Relaxed structures from a DFT study of Si on B's site in free-standing monolayer h-BN

They can include metastable forms and reference structures, such as a clean host or a free molecule. Learned potentials proposed many of the starting structures, and made any amorphous part.

A slab (B80N81Si, charge -1), relaxed in HSE06:
162
Lattice="22.4557 0 0 -11.2278 19.4472 0 0 0 16" pbc="T T F"
N 0 14.405 7.047
B 9.979 -0.001 7.143
B 12.477 -0.001 7.142
B -2.494 8.641 7.149
B 0 8.641 7.141
B 2.494 8.641 7.147
N -4.99 10.084 7.14
N -2.495 10.084 7.107
N 0 10.084 7.094
N 2.495 10.084 7.105
N 4.99 10.084 7.138
B -3.743 10.804 7.112
B -1.247 10.803 7.085
B 1.248 10.803 7.084
B 3.743 10.804 7.11
N -3.743 12.245 7.095
N -1.248 12.244 7.061
N 1.248 12.244 7.06
N 3.743 12.245 7.093
B -4.991 12.967 7.13
B -2.496 12.965 7.073
B 0 12.965 7.053
B 2.496 12.965 7.071
B 4.992 12.967 7.127
N -4.99 14.405 7.141
N -2.495 14.405 7.071
N 2.495 14.405 7.069
N 4.99 14.405 7.138
B -3.745 15.127 7.114
B -1.248 15.126 7.062
B 1.249 15.126 7.061
B 3.745 15.127 7.11
N -3.743 16.566 7.137
N -1.248 16.566 7.077
N 1.248 16.566 7.075
N 3.743 16.566 7.132
B -2.497 17.287 7.118
B 0 17.287 7.086
B 2.498 17.287 7.115
N -2.495 18.727 7.148
N 0 18.727 7.114
N 2.495 18.727 7.145
B 7.481 -0.001 7.214
B 14.975 -0.001 7.21
N 7.483 1.44 7.243
N 9.979 1.44 7.172
N 12.476 1.44 7.172
N 14.973 1.44 7.24
B 8.728 2.159 7.212
B 11.228 2.159 7.179
B 13.728 2.159 7.21
N 8.732 3.6 7.223
N 11.228 3.601 7.196
N 13.724 3.6 7.222
B 9.979 4.32 7.207
B 12.477 4.32 7.207
N 7.484 5.761 7.228
N 9.98 5.762 7.206
N 12.476 5.762 7.206
N 14.972 5.761 7.228
B -3.74 6.48 7.238
B -1.246 6.479 7.243
B 1.246 6.479 7.242
B 3.74 6.48 7.236
B 6.234 6.479 7.224
B 8.731 6.481 7.21
B 11.228 6.482 7.204
B 13.725 6.481 7.21
B 16.222 6.479 7.225
N -3.742 7.923 7.178
N -1.247 7.923 7.167
N 1.247 7.923 7.166
N 3.742 7.923 7.175
N 6.237 7.922 7.188
N 8.732 7.923 7.2
N 11.228 7.923 7.206
N 13.723 7.923 7.201
N 16.219 7.922 7.19
B -4.989 8.642 7.168
B 4.989 8.642 7.166
B 7.484 8.644 7.189
B 9.98 8.645 7.208
B 12.476 8.645 7.208
B 14.972 8.644 7.19
N 7.485 10.085 7.182
N 9.98 10.085 7.221
N 12.475 10.085 7.222
N 14.97 10.085 7.184
B -6.238 10.806 7.16
B 6.238 10.806 7.158
B 8.733 10.809 7.214
B 11.228 10.81 7.244
B 13.722 10.809 7.215
N -6.237 12.245 7.16
N 6.238 12.245 7.158
N 8.733 12.247 7.242
N 13.722 12.247 7.243
B -7.486 12.969 7.218
B 7.486 12.969 7.216
B -6.24 15.128 7.218
B 6.24 15.128 7.214
B -4.994 17.287 7.217
B 4.994 17.287 7.212
N 4.988 18.726 7.25
B 6.228 2.157 7.319
B 16.227 2.157 7.317
N 6.236 3.6 7.304
N 16.22 3.6 7.303
B 4.982 4.315 7.327
B 7.48 4.318 7.251
B 14.976 4.319 7.25
B 17.473 4.315 7.327
N -2.496 5.765 7.278
N 0 5.765 7.287
N 2.496 5.764 7.277
N 4.988 5.76 7.259
N 17.467 5.76 7.26
N 11.228 12.246 7.293
B 9.982 12.975 7.312
B 12.474 12.975 7.312
N -7.484 14.404 7.255
N 7.484 14.404 7.252
N -6.235 16.564 7.265
N 6.235 16.565 7.26
N -4.988 18.726 7.254
N 4.989 1.44 7.411
N 17.467 1.44 7.409
N 3.742 3.6 7.419
N 18.714 3.6 7.419
B -2.491 4.32 7.39
B 0 4.321 7.42
B 2.491 4.32 7.39
N 9.981 14.406 7.403
N 12.475 14.406 7.404
B -8.732 15.129 7.373
B 8.732 15.129 7.371
B -7.486 17.286 7.405
B 7.486 17.287 7.402
B -6.241 19.444 7.376
B 6.241 19.444 7.372
B 3.728 2.152 7.525
B 18.727 2.152 7.524
N -1.252 3.614 7.481
N 1.252 3.614 7.481
B 11.228 15.142 7.515
N -8.723 16.555 7.468
N 8.723 16.555 7.466
N -7.471 18.724 7.47
N 7.472 18.724 7.466
N 2.501 1.443 7.732
N 19.955 1.443 7.731
B -1.235 2.18 7.748
B 1.235 2.18 7.749
N 11.228 16.559 7.725
B -9.956 17.286 7.741
B 9.956 17.286 7.74
B -8.721 19.425 7.744
B 8.721 19.425 7.742
N 0 1.547 8.017
N -9.887 18.672 8.013
N 9.886 18.672 8.012
Si 11.227 19.444 8.953

A slab (B80N81Si, charge -2, net moment 1 μB), relaxed in r2SCAN+rVV10:
162
Lattice="22.4948 0 0 -11.2474 19.4811 0 0 0 16" pbc="T T F"
Si 0 0 7.052
N 0 1.549 7.985
N -9.905 18.706 7.986
N 9.906 18.706 7.986
N 2.506 1.446 8.267
N 19.989 1.446 8.267
B -1.238 2.185 8.255
B 1.238 2.185 8.255
N 11.247 16.588 8.267
B -9.974 17.316 8.255
B 9.974 17.316 8.256
B -8.736 19.46 8.255
B 8.736 19.46 8.255
B 3.736 2.157 8.477
B 18.759 2.157 8.476
N -1.254 3.62 8.529
N 1.254 3.62 8.529
B 11.247 15.167 8.478
N -8.739 16.585 8.53
N 8.739 16.585 8.53
N -7.485 18.757 8.529
N 7.485 18.757 8.53
N 4.998 1.442 8.588
N 17.497 1.442 8.588
N 3.748 3.607 8.588
N 18.747 3.607 8.588
B -2.496 4.328 8.621
B 0 4.328 8.593
B 2.496 4.328 8.621
N 9.998 14.431 8.59
N 12.497 14.431 8.589
B -8.747 15.156 8.622
B 8.747 15.156 8.623
B -7.499 17.317 8.593
B 7.499 17.317 8.593
B -6.251 19.478 8.622
B 6.251 19.478 8.622
B 6.24 2.161 8.682
B 16.255 2.161 8.682
N 6.247 3.607 8.702
N 16.248 3.607 8.702
B 4.991 4.323 8.683
B 17.504 4.323 8.682
N -2.5 5.774 8.74
N 0 5.775 8.731
N 2.5 5.774 8.74
N 11.248 12.267 8.703
B 9.999 12.997 8.684
B 12.496 12.997 8.684
N -7.497 14.429 8.741
N 7.497 14.429 8.741
N -6.246 16.594 8.732
N 6.246 16.594 8.732
N -4.997 18.759 8.74
N 4.997 18.759 8.74
B 7.495 -0.001 8.78
B 9.996 -0.001 8.847
B 12.499 -0.001 8.847
B 15 -0.001 8.78
N 7.496 1.442 8.755
N 9.997 1.443 8.823
N 12.498 1.442 8.823
N 14.999 1.442 8.755
B 8.744 2.162 8.788
B 11.248 2.163 8.82
B 13.751 2.162 8.788
N 8.747 3.607 8.782
N 11.248 3.607 8.807
N 13.748 3.607 8.782
B 7.494 4.326 8.757
B 9.996 4.328 8.798
B 12.499 4.328 8.798
B 15.001 4.326 8.756
N 4.997 5.77 8.755
N 7.497 5.771 8.782
N 9.997 5.772 8.8
N 12.498 5.772 8.8
N 14.998 5.771 8.782
N 17.498 5.77 8.755
B -3.746 6.491 8.78
B -1.248 6.49 8.777
B 1.249 6.49 8.777
B 3.746 6.491 8.78
B 6.245 6.491 8.789
B 8.746 6.493 8.798
B 11.248 6.493 8.802
B 13.749 6.493 8.798
B 16.25 6.491 8.788
N -3.749 7.936 8.841
N 3.749 7.936 8.841
N 6.248 7.936 8.824
N 8.748 7.937 8.808
N 11.248 7.937 8.8
N 13.747 7.937 8.808
N 16.247 7.936 8.824
B -4.997 8.657 8.848
B 4.998 8.657 8.848
B 7.497 8.659 8.821
B 9.997 8.66 8.799
B 12.498 8.66 8.799
B 14.998 8.659 8.82
N 7.499 10.102 8.825
N 9.998 10.103 8.783
N 12.497 10.103 8.783
N 14.997 10.102 8.824
B -6.249 10.824 8.848
B 6.249 10.824 8.848
B 8.749 10.827 8.789
B 11.248 10.828 8.758
B 13.746 10.827 8.789
N -6.248 12.266 8.842
N 6.249 12.266 8.842
N 8.749 12.268 8.756
N 13.746 12.268 8.756
B -7.499 12.991 8.781
B 7.499 12.991 8.781
B -6.25 15.154 8.778
B 6.251 15.154 8.778
B -5.002 17.317 8.777
B 5.002 17.317 8.777
N -2.5 18.759 8.841
N 2.5 18.759 8.841
N -1.25 7.937 8.854
N 1.25 7.937 8.854
B -2.498 8.656 8.87
B 0 8.656 8.879
B 2.499 8.656 8.871
N -4.999 10.101 8.873
N -2.499 10.101 8.909
N 0 10.101 8.922
N 2.5 10.101 8.909
N 4.999 10.101 8.873
B -3.749 10.823 8.899
B -1.25 10.822 8.928
B 1.25 10.822 8.928
B 3.749 10.823 8.9
N -3.749 12.266 8.909
N -1.25 12.266 8.945
N 1.25 12.266 8.945
N 3.749 12.266 8.91
B -5 12.989 8.871
B -2.5 12.988 8.928
B 0 12.987 8.948
B 2.5 12.988 8.928
B 5 12.989 8.871
N -4.999 14.43 8.854
N -2.5 14.43 8.922
N 0 14.43 8.945
N 2.5 14.43 8.922
N 4.999 14.43 8.854
B -3.751 15.153 8.879
B -1.25 15.152 8.928
B 1.251 15.152 8.928
B 3.751 15.153 8.879
N -3.749 16.595 8.854
N -1.25 16.595 8.909
N 1.25 16.595 8.909
N 3.749 16.595 8.854
B -2.501 17.317 8.87
B 0 17.317 8.899
B 2.502 17.317 8.87
N 0 18.759 8.872

A slab (B80N81Si, net moment 1 μB), relaxed in HSE06:
162
Lattice="22.4557 0 0 -11.2278 19.4472 0 0 0 16" pbc="T T F"
N -1.248 12.245 7.242
N 1.248 12.245 7.242
B 0 12.965 7.238
N 0 14.405 7.236
B -1.247 15.126 7.247
B 1.247 15.126 7.246
B 9.981 0.001 7.295
B 12.475 0.001 7.295
N 9.98 1.441 7.31
N 12.476 1.441 7.31
B 8.733 2.161 7.34
B 11.228 2.161 7.31
B 13.723 2.161 7.339
N 8.733 3.602 7.342
N 11.228 3.602 7.316
N 13.723 3.602 7.341
B 9.98 4.322 7.323
B 12.475 4.322 7.323
N 7.486 5.762 7.345
N 9.98 5.762 7.319
N 12.475 5.762 7.319
N 14.97 5.762 7.344
B 6.238 6.482 7.348
B 8.733 6.482 7.325
B 11.228 6.482 7.316
B 13.723 6.482 7.325
B 16.218 6.482 7.347
N -3.744 7.925 7.321
N -1.248 7.925 7.322
N 1.248 7.925 7.322
N 3.744 7.925 7.321
N 6.238 7.923 7.321
N 8.733 7.923 7.319
N 11.228 7.923 7.318
N 13.723 7.923 7.318
N 16.218 7.923 7.32
B -4.991 8.644 7.309
B -2.496 8.644 7.303
B 0 8.644 7.302
B 2.496 8.644 7.303
B 4.991 8.644 7.309
B 7.486 8.643 7.318
B 9.981 8.643 7.325
B 12.475 8.643 7.324
B 14.97 8.643 7.317
N -4.99 10.083 7.292
N -2.495 10.084 7.272
N 0 10.084 7.265
N 2.495 10.084 7.272
N 4.99 10.083 7.291
N 7.486 10.083 7.319
N 9.981 10.083 7.344
N 12.475 10.083 7.344
N 14.97 10.083 7.319
B -6.238 10.803 7.307
B -3.743 10.804 7.275
B -1.248 10.804 7.258
B 1.248 10.804 7.258
B 3.743 10.804 7.275
B 6.238 10.803 7.307
B 8.733 10.804 7.346
B 13.722 10.804 7.346
N -6.237 12.242 7.317
N -3.742 12.244 7.268
N 3.743 12.244 7.267
N 6.237 12.242 7.316
B -4.99 12.964 7.297
B -2.495 12.965 7.253
B 2.495 12.965 7.252
B 4.99 12.964 7.296
N -4.989 14.404 7.313
N -2.495 14.405 7.255
N 2.495 14.405 7.255
N 4.989 14.404 7.312
B -3.742 15.125 7.29
B 3.742 15.125 7.289
N -3.741 16.566 7.308
N -1.247 16.566 7.257
N 1.247 16.566 7.257
N 3.741 16.566 7.307
B -2.494 17.287 7.288
B 0 17.287 7.261
B 2.494 17.287 7.287
N -2.493 18.727 7.306
N 0 18.727 7.277
N 2.493 18.727 7.305
B 7.489 0.001 7.359
B 14.966 0.001 7.358
N 7.485 1.441 7.374
N 14.97 1.441 7.374
B 6.238 2.162 7.44
B 16.218 2.162 7.439
N 6.239 3.602 7.419
N 16.217 3.602 7.419
B 4.991 4.321 7.444
B 7.486 4.322 7.366
B 14.97 4.322 7.366
B 17.465 4.321 7.444
N -2.498 5.769 7.415
N 0 5.768 7.435
N 2.498 5.769 7.415
N 4.991 5.762 7.383
N 17.465 5.762 7.383
B -3.745 6.486 7.371
B -1.249 6.486 7.389
B 1.249 6.486 7.389
B 3.745 6.486 7.371
B 11.228 10.803 7.367
N 8.733 12.244 7.38
N 11.228 12.243 7.42
N 13.722 12.244 7.381
B -7.484 12.961 7.366
B 7.484 12.961 7.366
B 9.981 12.964 7.443
B 12.475 12.964 7.443
N -7.481 14.399 7.409
N 7.481 14.399 7.408
B -6.235 15.122 7.38
B 6.235 15.123 7.379
N -6.232 16.563 7.426
N 6.232 16.563 7.425
B -4.986 17.286 7.377
B 4.986 17.286 7.376
N -4.983 18.727 7.404
N 4.983 18.727 7.403
B 5.004 0 7.514
B 17.451 0 7.513
N 4.993 1.442 7.534
N 17.463 1.442 7.533
N 3.745 3.603 7.538
N 18.711 3.603 7.537
B -2.503 4.334 7.52
B 2.503 4.334 7.52
N 9.98 14.402 7.536
N 12.475 14.402 7.536
B -8.726 15.113 7.517
B 8.726 15.113 7.516
B 3.745 2.162 7.637
B 18.711 2.162 7.636
N -1.257 3.625 7.623
N 1.257 3.625 7.623
B 0 4.335 7.565
B 11.228 15.123 7.637
N -8.717 16.546 7.62
N 8.717 16.546 7.619
B -7.474 17.28 7.559
B 7.474 17.28 7.558
N -7.46 18.723 7.619
N 7.46 18.723 7.618
N 2.504 1.445 7.841
N 19.952 1.445 7.841
N 11.228 16.556 7.841
B -1.262 2.209 7.866
B 1.262 2.209 7.867
B -9.946 17.249 7.865
B 9.946 17.249 7.865
B -8.684 19.436 7.865
B 8.684 19.436 7.864
N 0 1.577 8.121
N -9.861 18.658 8.121
N 9.861 18.658 8.12
Si 0 -0.001 8.764

A slab (B80N81Si, charge -1), relaxed in HSE06:
162
Lattice="22.4557 0 0 -11.2278 19.4472 0 0 0 16" pbc="T T F"
N -1.248 7.923 7.149
N 1.247 7.923 7.149
B -2.494 8.641 7.136
B 0 8.641 7.128
B 2.494 8.641 7.136
N -4.99 10.084 7.136
N -2.495 10.084 7.104
N 0 10.084 7.092
N 2.495 10.084 7.104
N 4.99 10.084 7.136
B -3.743 10.804 7.113
B -1.248 10.803 7.088
B 1.248 10.803 7.088
B 3.743 10.804 7.113
N -3.743 12.245 7.104
N -1.248 12.245 7.074
N 1.248 12.245 7.075
N 3.743 12.245 7.105
B -4.991 12.967 7.137
B -2.496 12.965 7.088
B 0 12.965 7.072
B 2.496 12.965 7.089
B 4.991 12.967 7.139
N -4.99 14.405 7.15
N -2.495 14.405 7.092
N 0 14.405 7.074
N 2.495 14.405 7.094
B -3.745 15.127 7.128
B -1.248 15.126 7.088
B 1.248 15.126 7.089
B 3.745 15.127 7.13
N -3.742 16.566 7.148
N -1.248 16.566 7.103
N 1.248 16.566 7.104
B -2.497 17.286 7.135
B 0 17.286 7.112
B 2.497 17.286 7.137
N 0 18.727 7.135
B 7.481 -0.001 7.214
B 9.979 -0.001 7.157
B 12.477 -0.001 7.158
B 14.974 -0.001 7.218
N 7.483 1.44 7.239
N 9.98 1.44 7.18
N 12.476 1.44 7.182
N 14.973 1.44 7.243
B 8.728 2.159 7.211
B 11.228 2.159 7.186
B 13.727 2.159 7.214
N 8.732 3.6 7.22
N 11.228 3.601 7.2
N 13.724 3.6 7.222
B 7.48 4.319 7.241
B 9.979 4.32 7.208
B 12.477 4.32 7.209
B 14.975 4.319 7.244
N 2.496 5.764 7.25
N 4.989 5.76 7.239
N 7.484 5.761 7.219
N 9.98 5.762 7.207
N 12.476 5.762 7.208
N 14.972 5.761 7.222
N 17.467 5.76 7.242
B -3.74 6.48 7.217
B -1.246 6.479 7.217
B 1.246 6.479 7.217
B 3.74 6.48 7.215
B 6.234 6.479 7.211
B 8.731 6.481 7.207
B 11.228 6.482 7.206
B 13.725 6.481 7.208
B 16.222 6.479 7.214
N -3.742 7.923 7.163
N 3.742 7.923 7.161
N 6.237 7.922 7.18
N 8.732 7.923 7.198
N 11.228 7.923 7.208
N 13.723 7.923 7.199
N 16.219 7.922 7.181
B -4.989 8.642 7.159
B 4.989 8.642 7.158
B 7.484 8.644 7.185
B 9.98 8.645 7.208
B 12.476 8.645 7.208
B 14.972 8.644 7.186
N 7.485 10.085 7.181
N 9.98 10.085 7.221
N 12.475 10.085 7.221
N 14.97 10.085 7.182
B -6.238 10.806 7.159
B 6.238 10.806 7.159
B 8.733 10.809 7.214
B 11.228 10.81 7.244
B 13.723 10.809 7.214
N -6.237 12.245 7.163
N 6.237 12.245 7.164
N 8.733 12.247 7.242
N 13.722 12.247 7.242
B -7.486 12.969 7.218
B 7.486 12.969 7.219
N 4.99 14.405 7.152
B -6.24 15.128 7.217
B 6.24 15.128 7.219
N 3.742 16.566 7.151
B -4.994 17.287 7.215
B 4.994 17.287 7.219
N -4.988 18.726 7.248
N -2.495 18.727 7.161
N 2.495 18.727 7.163
B 6.228 2.157 7.305
B 16.227 2.157 7.309
N 6.236 3.6 7.288
N 16.22 3.6 7.293
B 4.982 4.315 7.306
B 17.474 4.315 7.309
N -2.496 5.764 7.252
N 0 5.765 7.258
N 11.228 12.246 7.292
B 9.982 12.975 7.309
B 12.474 12.975 7.309
N -7.484 14.404 7.251
N 7.484 14.404 7.253
N -6.235 16.565 7.256
N 6.235 16.565 7.259
N 4.988 18.726 7.252
N 4.989 1.44 7.392
N 17.467 1.44 7.396
N -1.252 3.614 7.449
N 1.252 3.614 7.448
N 3.741 3.6 7.393
N 18.714 3.6 7.397
B -2.491 4.32 7.363
B 0 4.32 7.388
B 2.491 4.32 7.361
N 9.981 14.407 7.395
N 12.475 14.407 7.395
B -8.732 15.13 7.361
B 8.732 15.13 7.363
N -8.724 16.556 7.445
N 8.724 16.556 7.448
B -7.487 17.287 7.385
B 7.487 17.287 7.388
N -7.472 18.724 7.444
N 7.472 18.724 7.448
B -6.241 19.445 7.359
B 6.241 19.445 7.363
B 3.728 2.152 7.5
B 18.728 2.152 7.504
B 11.228 15.143 7.502
N 2.5 1.444 7.703
N 19.956 1.443 7.705
B -1.235 2.181 7.72
B 1.235 2.181 7.719
N 11.228 16.56 7.703
B -9.957 17.288 7.717
B 9.957 17.288 7.718
B -8.722 19.426 7.716
B 8.722 19.426 7.719
N 0 1.548 7.99
N -9.887 18.673 7.987
N 9.887 18.673 7.989
Si 0.001 0 8.928

A slab (B80N81Si, charge +1), relaxed in rev-vdW-DF2:
162
Lattice="22.5838 0 0 -11.2919 19.5581 0 0 0 16" pbc="T T F"
B 12.543 0.003 7.528
N 10.038 1.451 7.546
N 12.546 1.451 7.524
B 11.292 2.176 7.518
N 11.292 3.623 7.503
N 13.8 3.624 7.544
B 10.039 4.348 7.517
B 12.545 4.348 7.507
N 10.038 5.795 7.498
N 12.546 5.796 7.495
B 8.785 6.52 7.519
B 11.292 6.519 7.489
B 13.799 6.52 7.519
N 6.275 7.968 7.549
N 8.784 7.967 7.507
N 11.292 7.968 7.497
N 13.801 7.968 7.519
B 7.531 8.691 7.522
B 10.038 8.69 7.511
B 12.546 8.69 7.521
B 15.054 8.691 7.547
N 2.51 10.142 7.539
N 5.02 10.141 7.524
N 7.529 10.139 7.528
N 10.038 10.139 7.549
B -1.255 10.867 7.547
B 1.255 10.867 7.529
B 3.765 10.865 7.52
B 6.274 10.861 7.532
N -1.254 12.315 7.521
N 1.255 12.314 7.498
N 3.764 12.313 7.509
B -2.508 13.038 7.547
B 0 13.039 7.503
B 2.509 13.038 7.501
B 5.017 13.034 7.547
N 0 14.488 7.498
N 2.509 14.487 7.506
B -1.253 15.212 7.529
B 1.254 15.212 7.5
N -1.253 16.661 7.538
N 1.254 16.661 7.508
B 0 17.386 7.518
B 2.504 17.386 7.545
N 0 18.835 7.521
B 10.041 0.003 7.554
B 15.041 0.004 7.629
N 15.051 1.452 7.63
B 8.788 2.177 7.594
B 13.796 2.177 7.56
N 8.784 3.624 7.569
B 7.534 4.35 7.614
B 15.05 4.35 7.592
N 7.53 5.796 7.57
N 15.054 5.796 7.562
B 6.279 6.522 7.596
B 16.305 6.523 7.598
N -3.767 7.974 7.626
N 3.768 7.973 7.608
N 16.309 7.969 7.568
B -2.512 8.698 7.618
B 0 8.699 7.628
B 2.513 8.698 7.6
B 5.023 8.695 7.556
B 17.561 8.695 7.584
N -5.019 10.141 7.569
N -2.509 10.143 7.568
N 0 10.143 7.559
N 12.547 10.139 7.566
N 15.055 10.139 7.57
B -3.764 10.866 7.566
B 8.784 10.859 7.565
B 11.292 10.858 7.597
B 13.801 10.859 7.601
B 16.311 10.861 7.585
N -6.27 12.309 7.628
N -3.763 12.314 7.569
N 6.272 12.309 7.559
N 8.783 12.309 7.635
B -5.015 13.033 7.62
B 7.523 13.024 7.634
N -2.508 14.487 7.56
N 5.016 14.484 7.587
B -3.758 15.209 7.628
B 3.76 15.209 7.556
N 3.76 16.66 7.585
B -2.503 17.385 7.599
N -2.503 18.835 7.607
N 2.504 18.835 7.555
B 7.545 0.003 7.689
N 7.534 1.451 7.68
B 16.297 2.18 7.721
N 6.28 3.626 7.716
N 16.305 3.626 7.686
B 17.552 4.355 7.746
N 5.024 5.799 7.682
N 17.56 5.799 7.677
B 3.775 6.532 7.69
B 18.809 6.533 7.694
N -1.256 7.975 7.667
N 1.256 7.974 7.66
N 11.292 12.308 7.691
N 13.802 12.308 7.68
B 10.036 13.023 7.726
B 15.062 13.022 7.697
N -5.014 14.483 7.668
N 7.519 14.472 7.721
B 6.263 15.2 7.69
N -3.758 16.659 7.66
B 5.003 17.382 7.689
N 5 18.834 7.718
B 6.288 2.18 7.762
B 5.032 4.355 7.763
N -2.519 5.813 7.788
N 0 5.813 7.841
N 2.519 5.813 7.786
B -1.26 6.537 7.767
B 1.26 6.536 7.763
B 12.548 13.022 7.75
N -7.517 14.47 7.79
B -6.261 15.199 7.768
N -6.258 16.652 7.841
N 6.26 16.653 7.767
B -5.001 17.381 7.763
N -4.999 18.833 7.785
B 5.062 0.004 7.907
B 17.522 0.004 7.858
N 5.032 1.453 7.896
N 17.552 1.453 7.859
N 3.775 3.631 7.897
N 18.808 3.631 7.886
B 2.534 4.382 7.907
B 20.048 4.382 7.906
N 10.034 14.474 7.863
N 12.549 14.473 7.888
B 8.765 15.173 7.861
B 13.819 15.171 7.908
B 7.494 17.366 7.936
B 3.791 2.189 7.992
B 18.792 2.188 7.974
N -1.276 3.671 8.049
N 1.274 3.67 8.045
B -0.001 4.385 7.988
B 11.291 15.18 7.977
N -8.751 16.618 8.05
N 8.75 16.619 8.009
B -7.495 17.365 7.988
N -7.477 18.826 8.045
N 7.475 18.826 8.008
B 2.61 0.002 8.228
B 19.969 0.001 8.211
N 2.527 1.459 8.187
N 20.053 1.459 8.179
B 1.307 2.26 8.228
B 21.274 2.26 8.227
N 11.29 16.637 8.18
B 9.986 17.293 8.212
B 12.594 17.293 8.229
N -0.002 1.624 8.418
N -9.886 18.744 8.42
N 9.88 18.743 8.411
Si 22.58 -0.002 8.511
